Relaxed structures: Fm-3m TiC(100) on F-43m InP(100)

4 cells of TiC(100) on 2 of InP(100), with [01-1] along [001]; the film is strained by −3.8% and −3.8% in the plane and +1.9% along its normal. The learned potential PET-MAD placed the film on the substrate, for up to three pairs of terminations. DFT then relaxed up to 6 Å on each side of the interface, with the rest of the substrate held and the rest of the film rigid, and the same atoms of each slab alone.

The strained slab of Fm-3m TiC(100) alone (24 C and 24 Ti atoms), relaxed in r2SCAN+rVV10:
48
Lattice="4.162 4.162 0 -4.162 4.162 0 0 0 25.6" pbc="T T F"
C -1.606 2.09 7.25
C -3.687 4.171 7.251
C 0.475 4.171 7.251
C -1.606 6.252 7.25
Ti 0.475 2.09 7.37
Ti -1.606 4.171 7.37
Ti 2.556 4.171 7.37
Ti 0.475 6.252 7.37
Ti -1.606 2.09 9.531
C 0.475 2.09 9.487
Ti -3.687 4.171 9.531
C -1.606 4.17 9.487
Ti 0.475 4.171 9.531
C 2.556 4.171 9.487
Ti -1.606 6.252 9.531
C 0.475 6.252 9.487
C -1.606 2.089 11.691
Ti 0.475 2.089 11.708
C -3.687 4.17 11.691
Ti -1.606 4.17 11.708
C 0.475 4.17 11.691
Ti 2.556 4.17 11.708
C -1.606 6.252 11.691
Ti 0.475 6.251 11.708
Ti -1.606 2.09 13.891
C 0.476 2.089 13.907
Ti -3.687 4.171 13.891
C -1.605 4.17 13.907
Ti 0.475 4.171 13.891
C 2.557 4.17 13.907
Ti -1.606 6.252 13.891
C 0.476 6.251 13.907
C -1.606 2.089 16.096
Ti 0.476 2.09 16.07
C -3.687 4.17 16.096
Ti -1.605 4.171 16.07
C 0.475 4.17 16.096
Ti 2.557 4.171 16.07
C -1.606 6.251 16.096
Ti 0.476 6.252 16.07
Ti -1.605 2.089 18.204
Ti -3.686 4.17 18.204
Ti 0.476 4.17 18.204
Ti -1.605 6.251 18.204
C 0.476 2.09 18.322
C -1.605 4.171 18.322
C 2.557 4.171 18.322
C 0.476 6.252 18.322

The interface (24 C, 16 In, 16 P and 24 Ti atoms), relaxed in r2SCAN+rVV10:
80
Lattice="4.162 4.162 0 -4.162 4.162 0 0 0 48" pbc="T T F"
In -0.001 0.005 6.609
P 0.001 2.387 6.816
P 0.001 5.946 6.814
In -2.08 6.242 8.369
In 2.078 6.242 8.37
P -2.088 4.161 9.857
P 2.088 4.16 9.858
In 0 0 11.321
In 0 4.162 11.321
P 0 2.081 12.792
P 0 6.243 12.792
In -2.081 2.081 14.264
In 2.081 2.081 14.264
P -2.081 4.162 15.735
P 2.081 4.162 15.735
In 0 0 17.207
In 0 4.162 17.207
P 0 2.081 18.678
P 0 6.243 18.678
In -2.081 2.081 20.15
In 2.081 2.081 20.15
P -2.081 4.162 21.621
P 2.081 4.162 21.621
In 0 0 23.093
In 0 4.162 23.093
P 0.001 2.093 24.553
P 0.001 6.231 24.553
In -2.08 2.081 26.033
In -2.079 6.243 26.033
P -2.391 4.162 27.542
P 2.396 4.162 27.541
In 0.002 4.162 28.028
C 0.005 4.161 30.333
C -2.076 2.08 30.396
C -4.158 4.161 30.447
Ti -2.096 4.161 30.383
Ti 2.106 4.161 30.383
C -2.076 6.242 30.396
Ti 0.005 2.06 30.536
Ti 0.005 6.261 30.536
Ti -2.076 2.08 32.646
C 0.005 2.083 32.605
C -2.072 4.161 32.619
C 2.082 4.161 32.619
Ti -2.076 6.242 32.646
C 0.005 6.238 32.605
Ti -4.157 4.161 32.651
Ti 0.005 4.161 32.652
C -2.076 2.08 34.82
Ti 0.005 2.08 34.842
C -4.157 4.161 34.821
Ti -2.076 4.161 34.82
C 0.005 4.161 34.815
Ti 2.086 4.161 34.82
C -2.076 6.242 34.82
Ti 0.005 6.242 34.842
Ti -2.077 2.08 37.018
C 0.005 2.079 37.034
Ti -4.158 4.161 37.018
C -2.076 4.16 37.034
Ti 0.004 4.161 37.018
C 2.086 4.16 37.034
Ti -2.077 6.242 37.018
C 0.005 6.241 37.034
C -2.077 2.079 39.223
Ti 0.005 2.08 39.197
C -4.158 4.16 39.223
Ti -2.076 4.161 39.197
C 0.004 4.16 39.223
Ti 2.086 4.161 39.197
C -2.077 6.241 39.223
Ti 0.005 6.242 39.197
Ti -2.076 2.08 41.331
Ti -4.157 4.161 41.331
Ti 0.005 4.161 41.331
Ti -2.076 6.242 41.331
C 0.006 2.08 41.449
C -2.075 4.161 41.449
C 2.087 4.161 41.449
C 0.006 6.242 41.449
